Relaxed crystal structures

MoMn3B4 (Pmn21), relaxed in r2SCAN:
{"group": "Pmn2_1", "cell": {"a": 5.964, "b": 4.279, "c": 5.698}, "sites": [["Mo", "2a", 0, 0.8708, 0.176], ["Mn", "2a", 0, 0.1262, 0.6746], ["Mn", "4b", 0.2543, 0.37, 0.3227], ["B", "2a", 0, 0.3665, 0.0315], ["B", "2a", 0, 0.6301, 0.5387], ["B", "4b", 0.2504, 0.8502, 0.4677]]}

MoMn4SiB2 (I4/mcm), relaxed in r2SCAN:
{"group": "I4/mcm", "cell": {"a": 5.828, "c": 10.694}, "sites": [["Mo", "4c", 0, 0, 0], ["Mn", "16l", 0.1683, 0.6683, 0.14], ["Si", "4a", 0, 0, 0.25], ["B", "8h", 0.3916, 0.8916, 0]]}

MoMn4B5 (Cmcm), relaxed in r2SCAN:
{"group": "Cmcm", "cell": {"a": 15.156, "b": 7.907, "c": 2.98}, "sites": [["Mo", "4c", 0, 0.1494, 0.25], ["Mn", "8g", 0.201, 0.1476, 0.25], ["Mn", "8g", 0.3979, 0.1385, 0.25], ["B", "4c", 0, 0.4368, 0.25], ["B", "8g", 0.2023, 0.434, 0.25], ["B", "8g", 0.3944, 0.4351, 0.25]]}

MoMn4B5 (P-1), relaxed in r2SCAN:
{"group": "P-1", "cell": {"a": 5.185, "b": 6.047, "c": 6.669, "alpha": 110.26, "beta": 112.07, "gamma": 73.76}, "sites": [["Mo", "2i", 0.1254, 0.1689, 0.1904], ["Mn", "2i", 0.5239, 0.7666, 0.3842], ["Mn", "2i", 0.9248, 0.3626, 0.581], ["Mn", "2i", 0.3223, 0.9672, 0.7892], ["Mn", "2i", 0.725, 0.5653, 0.9896], ["B", "2i", 0.4733, 0.4003, 0.3626], ["B", "2i", 0.868, 1.0031, 0.5568], ["B", "2i", 0.2788, 0.5935, 0.7606], ["B", "2i", 0.6626, 0.2052, 0.9602], ["B", "2i", 0.077, 0.7908, 0.1667]]}

TiMo6Mn (I4/mmm), relaxed in r2SCAN:
{"group": "I4/mmm", "cell": {"a": 6.239, "c": 6.26}, "sites": [["Mn", "2a", 0, 0, 0], ["Ti", "2b", 0, 0, 0.5], ["Mo", "4c", 0, 0.5, 0], ["Mo", "8f", 0.25, 0.25, 0.25]]}

Mo6ReMn (I4/mmm), relaxed in r2SCAN:
{"group": "I4/mmm", "cell": {"a": 6.241, "c": 6.268}, "sites": [["Mn", "2a", 0, 0, 0], ["Re", "2b", 0, 0, 0.5], ["Mo", "4c", 0, 0.5, 0], ["Mo", "8f", 0.25, 0.25, 0.25]]}

MoMnCo4Ga2 (P4/mmm), relaxed in r2SCAN:
{"group": "P4/mmm", "cell": {"a": 4.14, "c": 5.731}, "sites": [["Mn", "1a", 0, 0, 0], ["Mo", "1d", 0.5, 0.5, 0.5], ["Ga", "1c", 0.5, 0.5, 0], ["Ga", "1b", 0, 0, 0.5], ["Co", "4i", 0, 0.5, 0.2555]]}
